Relaxed structures: P-6m2 WC(10-10) on P3221 SiO2(10-10)

10 cells of WC(10-10) on 3 of SiO2(10-10), with [0001] along [0001]; the film is strained by +0.7% and −5.0% in the plane and +1.2% along its normal. The learned potential PET-MAD placed the film on the substrate, for up to three pairs of terminations. DFT then relaxed up to 6 Å on each side of the interface, with the rest of the substrate held and the rest of the film rigid, and the same atoms of each slab alone.

The interface (50 C, 90 O, 45 Si and 50 W atoms), relaxed in r2SCAN+rVV10:
235
Lattice="0 5.3827 0 -14.622 0 0 0 0 48" pbc="T T F"
O -10.149 4.505 7.38
O -5.275 4.505 7.38
O -0.401 4.505 7.38
Si -9.779 3.753 8.631
Si -4.905 3.753 8.631
Si -0.031 3.753 8.631
O -10.487 2.419 9.173
O -5.613 2.419 9.173
O -0.739 2.419 9.173
O -13.547 4.196 9.727
O -8.673 4.196 9.727
O -3.799 4.196 9.727
O -12.494 1.178 10.317
O -7.62 1.178 10.317
O -2.746 1.178 10.317
Si -11.027 1.794 10.563
Si -6.153 1.794 10.563
Si -1.279 1.794 10.563
Si -13.462 5.38 10.839
Si -8.588 5.38 10.839
Si -3.714 5.38 10.839
O -10.067 0.599 11.069
O -5.193 0.599 11.069
O -0.319 0.599 11.069
O -11.06 2.972 11.665
O -6.186 2.972 11.665
O -1.312 2.972 11.665
O -12.926 4.76 12.222
O -8.052 4.76 12.222
O -3.178 4.76 12.222
Si -12.003 3.579 12.826
Si -7.129 3.579 12.826
Si -2.255 3.579 12.826
O -12.946 2.396 13.39
O -8.072 2.396 13.39
O -3.198 2.396 13.39
O -11.078 4.193 13.991
O -6.204 4.193 13.991
O -1.33 4.193 13.991
O -10.093 1.19 14.559
O -5.219 1.19 14.559
O -0.345 1.19 14.559
Si -13.49 1.794 14.785
Si -8.616 1.794 14.785
Si -3.742 1.794 14.785
Si -11.053 0 15.085
Si -6.179 0 15.085
Si -1.305 0 15.085
O -12.53 0.604 15.311
O -7.656 0.604 15.311
O -2.782 0.604 15.311
O -13.515 2.984 15.879
O -8.641 2.984 15.879
O -3.767 2.984 15.879
O -10.51 4.779 16.477
O -5.636 4.779 16.477
O -0.762 4.779 16.477
Si -14.449 3.588 17.045
Si -9.575 3.588 17.045
Si -4.701 3.588 17.045
O -10.51 2.398 17.613
O -5.636 2.398 17.613
O -0.762 2.398 17.613
O -13.515 4.193 18.212
O -8.641 4.193 18.212
O -3.767 4.193 18.212
O -12.53 1.19 18.78
O -7.656 1.19 18.78
O -2.782 1.19 18.78
Si -11.053 1.794 19.006
Si -6.179 1.794 19.006
Si -1.305 1.794 19.006
Si -13.49 0 19.306
Si -8.616 0 19.306
Si -3.742 0 19.306
O -10.093 0.604 19.532
O -5.219 0.604 19.532
O -0.345 0.604 19.532
O -11.078 2.984 20.1
O -6.204 2.984 20.1
O -1.33 2.984 20.1
O -12.947 4.779 20.698
O -8.073 4.779 20.698
O -3.199 4.779 20.698
Si -12.012 3.588 21.266
Si -7.138 3.588 21.266
Si -2.264 3.588 21.266
O -12.947 2.398 21.834
O -8.073 2.398 21.834
O -3.199 2.398 21.834
O -11.078 4.193 22.433
O -6.204 4.193 22.433
O -1.33 4.193 22.433
O -10.093 1.19 23.001
O -5.219 1.19 23.001
O -0.345 1.19 23.001
Si -13.49 1.794 23.227
Si -8.616 1.794 23.227
Si -3.742 1.794 23.227
Si -6.179 0.019 23.494
Si -11.043 5.38 23.534
Si -1.295 5.382 23.53
O -12.521 0.601 23.747
O -7.665 0.591 23.734
O -2.773 0.6 23.734
O -8.673 2.967 24.334
O -13.578 2.921 24.386
O -3.835 2.895 24.414
O -5.484 4.885 24.829
O -10.475 4.772 24.929
O -0.719 4.795 24.924
Si -14.598 3.481 25.516
Si -9.672 3.482 25.49
Si -4.896 3.539 25.451
O -6.176 2.571 25.736
O -10.703 2.275 25.868
O -1.127 2.373 25.864
O -7.078 0.248 26.718
O -13.735 3.849 26.846
O -8.86 3.8 26.849
O -4.229 3.91 26.871
Si -6.266 1.597 27.012
O -2.423 0.298 27.208
O -11.943 0.366 27.216
Si -10.752 1.433 27.244
Si -1.31 1.455 27.188
O -4.755 1.161 27.282
O -14.483 0.856 27.495
O -9.332 0.809 27.666
Si -8.196 5.012 27.704
Si -3.917 5.241 27.744
Si -13.346 5.133 27.78
O -7.015 2.419 28.24
O -1.663 2.536 28.377
O -10.881 2.567 28.443
C -7.527 4.931 29.471
C -7.384 2.263 29.615
C -13.285 4.93 29.623
C -4.414 4.973 29.553
C -10.426 2.296 29.763
C -1.589 2.289 29.758
C -13.309 2.248 29.877
C -4.499 2.263 29.874
C -10.388 4.945 29.877
C -1.584 4.962 29.86
W -8.928 0.919 30.438
W -5.94 0.919 30.447
W -5.941 3.611 30.42
W -11.855 0.907 30.541
W -3.033 0.922 30.547
W -0.123 0.919 30.528
W -11.853 3.605 30.536
W -8.918 3.636 30.48
W -3.039 3.619 30.532
W -0.119 3.616 30.529
C -8.898 2.259 32.147
C -8.897 4.961 32.147
C -5.978 4.952 32.124
C -11.827 2.262 32.218
C -5.987 2.266 32.151
C -3.057 2.269 32.215
C -0.138 2.263 32.214
C -11.839 4.952 32.203
C -3.058 4.956 32.205
C -0.13 4.954 32.207
W -10.359 0.917 33.033
W -7.438 0.916 33.009
W -4.534 0.918 33.028
W -10.36 3.61 33.036
W -7.438 3.609 33.012
W -4.533 3.613 33.026
W -13.294 0.917 33.051
W -1.595 0.917 33.053
W -13.295 3.609 33.05
W -1.595 3.61 33.051
C -13.292 2.263 34.725
C -10.367 2.263 34.725
C -7.443 2.263 34.725
C -4.519 2.263 34.725
C -1.594 2.263 34.725
C -13.292 4.955 34.725
C -10.367 4.955 34.725
C -7.443 4.955 34.725
C -4.519 4.955 34.725
C -1.594 4.955 34.725
W -11.832 0.92 35.575
W -8.908 0.92 35.575
W -5.983 0.92 35.575
W -3.059 0.92 35.575
W -0.134 0.92 35.575
W -11.832 3.611 35.575
W -8.908 3.611 35.575
W -5.983 3.611 35.575
W -3.059 3.611 35.575
W -0.134 3.611 35.575
C -11.834 2.265 37.273
C -8.91 2.265 37.273
C -5.985 2.265 37.273
C -3.061 2.265 37.273
C -0.136 2.265 37.273
C -11.834 4.956 37.273
C -8.91 4.956 37.273
C -5.985 4.956 37.273
C -3.061 4.956 37.273
C -0.136 4.956 37.273
W -13.296 0.922 38.135
W -10.371 0.922 38.135
W -7.447 0.922 38.135
W -4.523 0.922 38.135
W -1.598 0.922 38.135
W -13.296 3.613 38.135
W -10.371 3.613 38.135
W -7.447 3.613 38.135
W -4.523 3.613 38.135
W -1.598 3.613 38.135
C -13.301 2.264 39.845
C -10.377 2.264 39.845
C -7.452 2.264 39.845
C -4.528 2.264 39.845
C -1.603 2.264 39.845
C -13.301 4.955 39.845
C -10.377 4.955 39.845
C -7.452 4.955 39.845
C -4.528 4.955 39.845
C -1.603 4.955 39.845
W -11.839 0.92 40.609
W -8.914 0.92 40.609
W -5.99 0.92 40.609
W -3.066 0.92 40.609
W -0.141 0.92 40.609
W -11.839 3.611 40.609
W -8.914 3.611 40.609
W -5.99 3.611 40.609
W -3.066 3.611 40.609
W -0.141 3.611 40.609

The strained slab of P-6m2 WC(10-10) alone (50 C and 50 W atoms), relaxed in r2SCAN+rVV10:
100
Lattice="0 5.3827 0 -14.622 0 0 0 0 24" pbc="T T F"
C -13.348 2.248 6.588
C -10.423 2.248 6.588
C -7.499 2.248 6.588
C -4.574 2.248 6.588
C -1.65 2.248 6.588
C -13.348 4.939 6.588
C -10.423 4.939 6.588
C -7.499 4.939 6.588
C -4.574 4.939 6.588
C -1.65 4.939 6.588
W -11.885 0.902 7.235
W -8.961 0.902 7.235
W -6.036 0.902 7.235
W -3.112 0.902 7.235
W -0.188 0.902 7.235
W -11.885 3.594 7.235
W -8.961 3.594 7.235
W -6.036 3.594 7.235
W -3.112 3.594 7.235
W -0.188 3.594 7.235
C -11.885 2.248 8.955
C -8.961 2.248 8.955
C -6.036 2.248 8.955
C -3.112 2.248 8.955
C -0.188 2.248 8.955
C -11.885 4.939 8.955
C -8.961 4.939 8.955
C -6.036 4.939 8.955
C -3.112 4.939 8.955
C -0.188 4.939 8.955
W -13.347 0.902 9.8
W -10.423 0.902 9.8
W -7.498 0.902 9.8
W -4.574 0.902 9.8
W -1.65 0.902 9.8
W -13.347 3.594 9.8
W -10.423 3.594 9.8
W -7.498 3.594 9.8
W -4.574 3.594 9.8
W -1.65 3.594 9.8
C -13.346 2.247 11.491
C -10.422 2.247 11.491
C -7.497 2.247 11.491
C -4.573 2.247 11.491
C -1.649 2.247 11.491
C -13.346 4.939 11.491
C -10.422 4.939 11.491
C -7.497 4.939 11.491
C -4.573 4.939 11.491
C -1.649 4.939 11.491
W -11.886 0.904 12.341
W -8.962 0.904 12.341
W -6.038 0.904 12.341
W -3.113 0.904 12.341
W -0.189 0.904 12.341
W -11.886 3.595 12.341
W -8.962 3.595 12.341
W -6.038 3.595 12.341
W -3.113 3.595 12.341
W -0.189 3.595 12.341
C -11.888 2.249 14.04
C -8.964 2.249 14.04
C -6.04 2.249 14.04
C -3.115 2.249 14.04
C -0.191 2.249 14.04
C -11.888 4.94 14.04
C -8.964 4.94 14.04
C -6.04 4.94 14.04
C -3.115 4.94 14.04
C -0.191 4.94 14.04
W -13.35 0.906 14.902
W -10.426 0.906 14.902
W -7.502 0.906 14.902
W -4.577 0.906 14.902
W -1.653 0.906 14.902
W -13.35 3.597 14.902
W -10.426 3.597 14.902
W -7.502 3.597 14.902
W -4.577 3.597 14.902
W -1.653 3.597 14.902
C -13.356 2.248 16.612
C -10.431 2.248 16.612
C -7.507 2.248 16.612
C -4.582 2.248 16.612
C -1.658 2.248 16.612
C -13.356 4.939 16.612
C -10.431 4.939 16.612
C -7.507 4.939 16.612
C -4.582 4.939 16.612
C -1.658 4.939 16.612
W -11.893 0.904 17.376
W -8.969 0.904 17.376
W -6.044 0.904 17.376
W -3.12 0.904 17.376
W -0.196 0.904 17.376
W -11.893 3.595 17.376
W -8.969 3.595 17.376
W -6.044 3.595 17.376
W -3.12 3.595 17.376
W -0.196 3.595 17.376

The interface (50 C, 90 O, 45 Si and 50 W atoms), relaxed in r2SCAN+rVV10:
235
Lattice="0 5.3827 0 -14.622 0 0 0 0 46.08" pbc="T T F"
O -13.638 3.945 6.728
O -8.764 3.945 6.728
O -3.89 3.945 6.728
O -11.87 0.761 6.967
O -6.996 0.761 6.967
O -2.122 0.761 6.967
Si -13.154 5.165 7.517
Si -8.28 5.165 7.517
Si -3.406 5.165 7.517
Si -10.784 1.584 7.735
Si -5.91 1.584 7.735
Si -1.036 1.584 7.735
O -14.216 1.032 7.824
O -9.342 1.032 7.824
O -4.468 1.032 7.824
O -11.064 2.802 8.68
O -6.19 2.802 8.68
O -1.316 2.802 8.68
O -12.652 4.863 9.082
O -7.778 4.863 9.082
O -2.904 4.863 9.082
Si -11.986 3.586 9.777
Si -7.112 3.586 9.777
Si -2.238 3.586 9.777
O -12.996 2.469 10.352
O -8.122 2.469 10.352
O -3.248 2.469 10.352
O -11.05 4.16 10.963
O -6.176 4.16 10.963
O -1.302 4.16 10.963
O -10.09 1.18 11.486
O -5.216 1.18 11.486
O -0.342 1.18 11.486
Si -13.493 1.802 11.731
Si -8.619 1.802 11.731
Si -3.745 1.802 11.731
Si -11.053 0 12.032
Si -6.179 0 12.032
Si -1.305 0 12.032
O -12.53 0.604 12.258
O -7.656 0.604 12.258
O -2.782 0.604 12.258
O -13.515 2.984 12.826
O -8.641 2.984 12.826
O -3.767 2.984 12.826
O -10.51 4.779 13.424
O -5.636 4.779 13.424
O -0.762 4.779 13.424
Si -14.449 3.588 13.993
Si -9.575 3.588 13.993
Si -4.701 3.588 13.993
O -10.51 2.398 14.561
O -5.636 2.398 14.561
O -0.762 2.398 14.561
O -13.515 4.193 15.159
O -8.641 4.193 15.159
O -3.767 4.193 15.159
O -12.53 1.19 15.727
O -7.656 1.19 15.727
O -2.782 1.19 15.727
Si -11.053 1.794 15.953
Si -6.179 1.794 15.953
Si -1.305 1.794 15.953
Si -13.49 0 16.253
Si -8.616 0 16.253
Si -3.742 0 16.253
O -10.093 0.604 16.479
O -5.219 0.604 16.479
O -0.345 0.604 16.479
O -11.078 2.984 17.047
O -6.204 2.984 17.047
O -1.33 2.984 17.047
O -12.947 4.779 17.645
O -8.073 4.779 17.645
O -3.199 4.779 17.645
Si -12.012 3.588 18.214
Si -7.138 3.588 18.214
Si -2.264 3.588 18.214
O -12.947 2.398 18.782
O -8.073 2.398 18.782
O -3.199 2.398 18.782
O -11.078 4.193 19.38
O -6.204 4.193 19.38
O -1.33 4.193 19.38
O -10.093 1.19 19.948
O -5.219 1.19 19.948
O -0.345 1.19 19.948
Si -13.49 1.794 20.174
Si -8.616 1.794 20.174
Si -3.742 1.794 20.174
Si -11.053 0 20.474
Si -6.179 0 20.474
Si -1.305 0 20.474
O -12.53 0.604 20.7
O -7.656 0.604 20.7
O -2.782 0.604 20.7
O -13.515 2.984 21.268
O -8.641 2.984 21.268
O -3.767 2.984 21.268
O -10.477 4.781 21.866
O -5.611 4.83 21.866
O -0.745 4.778 21.862
Si -14.486 3.553 22.445
Si -4.731 3.587 22.385
Si -9.518 3.619 22.473
O -5.741 2.415 22.808
O -0.85 2.424 23.051
O -10.439 2.498 23.178
O -3.803 4.057 23.598
O -8.553 4.237 23.616
O -13.596 4.096 23.678
O -12.409 1.022 23.844
O -7.735 1.322 23.968
O -2.715 0.971 24.097
Si -6.223 1.811 24.208
Si -11.055 1.687 24.419
Si -1.356 1.757 24.441
Si -13.418 0.019 24.605
O -5.284 0.58 24.626
Si -3.819 5.313 24.618
Si -8.484 0.081 24.666
O -0.201 0.732 24.945
O -9.993 0.59 24.995
O -6.202 2.956 25.338
O -1.704 2.825 25.613
O -11.507 2.627 25.658
O -12.662 4.959 25.971
O -7.578 5.061 25.96
O -3.512 4.675 26.055
Si -2.959 3.239 26.586
Si -6.822 3.737 26.58
Si -12.31 3.552 26.687
O -4.054 2.089 26.824
O -8.22 2.95 27.137
O -13.869 2.979 27.114
C -5.851 3.642 28.208
C -14.386 3.48 28.366
C -8.621 3.479 28.403
C -11.575 3.572 28.358
C -2.672 3.557 28.369
C -11.551 0.835 28.631
C -5.742 0.798 28.598
C -14.459 0.82 28.657
C -8.642 0.829 28.685
C -2.741 0.809 28.659
W -4.26 2.184 28.981
W -10.114 2.175 29.243
W -7.168 2.179 29.239
W -1.306 2.172 29.239
W -10.103 4.899 29.21
W -4.254 4.894 29.187
W -1.29 4.895 29.211
W -13.008 2.169 29.269
W -13.008 4.904 29.282
W -7.197 4.911 29.274
C -4.248 3.524 30.832
C -10.086 0.845 30.947
C -1.315 0.844 30.943
C -4.243 0.853 30.881
C -13.01 3.537 30.938
C -10.089 3.539 30.908
C -7.166 3.533 30.92
C -1.31 3.533 30.904
C -13.009 0.851 30.969
C -7.153 0.866 30.955
W -2.785 2.193 31.745
W -14.478 2.192 31.783
W -11.543 2.192 31.781
W -8.628 2.196 31.779
W -5.69 2.195 31.755
W -14.475 4.879 31.786
W -11.545 4.881 31.787
W -8.629 4.883 31.782
W -5.686 4.883 31.761
W -2.79 4.88 31.752
C -14.473 0.845 33.461
C -11.548 0.845 33.461
C -8.624 0.845 33.461
C -5.7 0.845 33.461
C -2.775 0.845 33.461
C -14.473 3.536 33.461
C -11.548 3.536 33.461
C -8.624 3.536 33.461
C -5.7 3.536 33.461
C -2.775 3.536 33.461
W -13.013 2.193 34.311
W -10.088 2.193 34.311
W -7.164 2.193 34.311
W -4.24 2.193 34.311
W -1.315 2.193 34.311
W -13.013 4.884 34.311
W -10.088 4.884 34.311
W -7.164 4.884 34.311
W -4.24 4.884 34.311
W -1.315 4.884 34.311
C -13.015 0.847 36.009
C -10.091 0.847 36.009
C -7.166 0.847 36.009
C -4.242 0.847 36.009
C -1.317 0.847 36.009
C -13.015 3.538 36.009
C -10.091 3.538 36.009
C -7.166 3.538 36.009
C -4.242 3.538 36.009
C -1.317 3.538 36.009
W -14.477 2.195 36.871
W -11.552 2.195 36.871
W -8.628 2.195 36.871
W -5.704 2.195 36.871
W -2.779 2.195 36.871
W -14.477 4.886 36.871
W -11.552 4.886 36.871
W -8.628 4.886 36.871
W -5.704 4.886 36.871
W -2.779 4.886 36.871
C -14.482 0.846 38.581
C -11.558 0.846 38.581
C -8.633 0.846 38.581
C -5.709 0.846 38.581
C -2.784 0.846 38.581
C -14.482 3.537 38.581
C -11.558 3.537 38.581
C -8.633 3.537 38.581
C -5.709 3.537 38.581
C -2.784 3.537 38.581
W -13.02 2.193 39.345
W -10.095 2.193 39.345
W -7.171 2.193 39.345
W -4.247 2.193 39.345
W -1.322 2.193 39.345
W -13.02 4.884 39.345
W -10.095 4.884 39.345
W -7.171 4.884 39.345
W -4.247 4.884 39.345
W -1.322 4.884 39.345
